Relaxed structures from a DFT study of the gas-phase abstraction PtCl2(CO)2 + CH3 → PtCl(CO)2 + CH3Cl

They can include metastable forms and fragments. Learned potentials proposed many of the starting structures.

A free molecule (2 C, 1 Cl, 2 O and 1 Pt atoms, doublet), relaxed in ωB97X-D3(BJ):
6
pbc="F F F"
Pt -0.279 -0.668 0.248
C 0.317 0.588 1.551
O 0.686 1.374 2.285
C 0.095 0.343 -1.368
O 0.344 1 -2.257
Cl -1.163 -2.636 -0.46

The reactants' complex (3 C, 2 Cl, 3 H, 2 O and 1 Pt atoms, doublet), relaxed in ωB97X-D3(BJ):
11
pbc="F F F"
Pt 0.169 0.297 -0.335
C -0.932 -1.116 -0.997
O -1.598 -1.959 -1.346
C -0.145 1.713 -1.833
O -0.293 2.551 -2.568
Cl 1.774 1.735 0.454
Cl -1.827 1.154 0.83
C 0.638 -0.945 1.239
H 1.572 -1.47 0.987
H -0.157 -1.668 1.465
H 0.798 -0.292 2.105
